Relaxed crystal structures

ZnMnCr4S8 (F-43m), relaxed in r2SCAN:
{"group": "F-43m", "cell": {"a": 10.045}, "sites": [["Zn", "4a", 0, 0, 0], ["Mn", "4c", 0.25, 0.25, 0.25], ["Cr", "16e", 0.6247, 0.6247, 0.6247], ["S", "16e", 0.3861, 0.3861, 0.3861], ["S", "16e", 0.8651, 0.8651, 0.8651]]}

CuFeCr4S8 (F-43m), relaxed in r2SCAN:
{"group": "F-43m", "cell": {"a": 9.907}, "sites": [["Cu", "4a", 0, 0, 0], ["Fe", "4c", 0.25, 0.25, 0.25], ["Cr", "16e", 0.6272, 0.6272, 0.6272], ["S", "16e", 0.3826, 0.3826, 0.3826], ["S", "16e", 0.8669, 0.8669, 0.8669]]}

CuCoCr4S8 (F-43m), relaxed in r2SCAN:
{"group": "F-43m", "cell": {"a": 9.858}, "sites": [["Cu", "4a", 0, 0, 0], ["Co", "4c", 0.25, 0.25, 0.25], ["Cr", "16e", 0.6261, 0.6261, 0.6261], ["S", "16e", 0.3819, 0.3819, 0.3819], ["S", "16e", 0.8674, 0.8674, 0.8674]]}

ZnCoCr4S8 (F-43m), relaxed in r2SCAN:
{"group": "F-43m", "cell": {"a": 9.953}, "sites": [["Zn", "4a", 0, 0, 0], ["Co", "4c", 0.25, 0.25, 0.25], ["Cr", "16e", 0.6245, 0.6245, 0.6245], ["S", "16e", 0.3829, 0.3829, 0.3829], ["S", "16e", 0.8653, 0.8653, 0.8653]]}

LiFeCr4S8 (F-43m), relaxed in r2SCAN:
{"group": "F-43m", "cell": {"a": 9.989}, "sites": [["Li", "4a", 0, 0, 0], ["Fe", "4c", 0.25, 0.25, 0.25], ["Cr", "16e", 0.6278, 0.6278, 0.6278], ["S", "16e", 0.3826, 0.3826, 0.3826], ["S", "16e", 0.8639, 0.8639, 0.8639]]}

LiNiCr4S8 (F-43m), relaxed in r2SCAN:
{"group": "F-43m", "cell": {"a": 9.902}, "sites": [["Li", "4a", 0, 0, 0], ["Ni", "4c", 0.25, 0.25, 0.25], ["Cr", "16e", 0.6272, 0.6272, 0.6272], ["S", "16e", 0.3814, 0.3814, 0.3814], ["S", "16e", 0.8648, 0.8648, 0.8648]]}

CuFeCr4Se8 (F-43m), relaxed in r2SCAN:
{"group": "F-43m", "cell": {"a": 10.449}, "sites": [["Cu", "4a", 0, 0, 0], ["Fe", "4c", 0.25, 0.25, 0.25], ["Cr", "16e", 0.6271, 0.6271, 0.6271], ["Se", "16e", 0.3826, 0.3826, 0.3826], ["Se", "16e", 0.867, 0.867, 0.867]]}

CoFeCr4S8 (F-43m), relaxed in r2SCAN:
{"group": "F-43m", "cell": {"a": 9.926}, "sites": [["Co", "4a", 0, 0, 0], ["Fe", "4c", 0.25, 0.25, 0.25], ["Cr", "16e", 0.6251, 0.6251, 0.6251], ["S", "16e", 0.3832, 0.3832, 0.3832], ["S", "16e", 0.8671, 0.8671, 0.8671]]}

CrFeCoAl (F-43m), relaxed in r2SCAN:
{"group": "F-43m", "cell": {"a": 5.741}, "sites": [["Al", "4a", 0, 0, 0], ["Cr", "4b", 0.5, 0.5, 0.5], ["Fe", "4c", 0.25, 0.25, 0.25], ["Co", "4d", 0.75, 0.75, 0.75]]}

VCrMnAl (F-43m), relaxed in r2SCAN:
{"group": "F-43m", "cell": {"a": 5.94}, "sites": [["Al", "4a", 0, 0, 0], ["V", "4b", 0.5, 0.5, 0.5], ["Cr", "4c", 0.25, 0.25, 0.25], ["Mn", "4d", 0.75, 0.75, 0.75]]}

CrMnCoSi (F-43m), relaxed in r2SCAN:
{"group": "F-43m", "cell": {"a": 5.721}, "sites": [["Si", "4a", 0, 0, 0], ["Mn", "4b", 0.5, 0.5, 0.5], ["Cr", "4c", 0.25, 0.25, 0.25], ["Co", "4d", 0.75, 0.75, 0.75]]}

CuNiCr4S8 (F-43m), relaxed in r2SCAN:
{"group": "F-43m", "cell": {"a": 9.827}, "sites": [["Cu", "4a", 0, 0, 0], ["Ni", "4c", 0.25, 0.25, 0.25], ["Cr", "16e", 0.6261, 0.6261, 0.6261], ["S", "16e", 0.3813, 0.3813, 0.3813], ["S", "16e", 0.8674, 0.8674, 0.8674]]}

AgFeCr4S8 (F-43m), relaxed in r2SCAN:
{"group": "F-43m", "cell": {"a": 10.065}, "sites": [["Ag", "4a", 0, 0, 0], ["Fe", "4c", 0.25, 0.25, 0.25], ["Cr", "16e", 0.627, 0.627, 0.627], ["S", "16e", 0.3825, 0.3825, 0.3825], ["S", "16e", 0.8608, 0.8608, 0.8608]]}
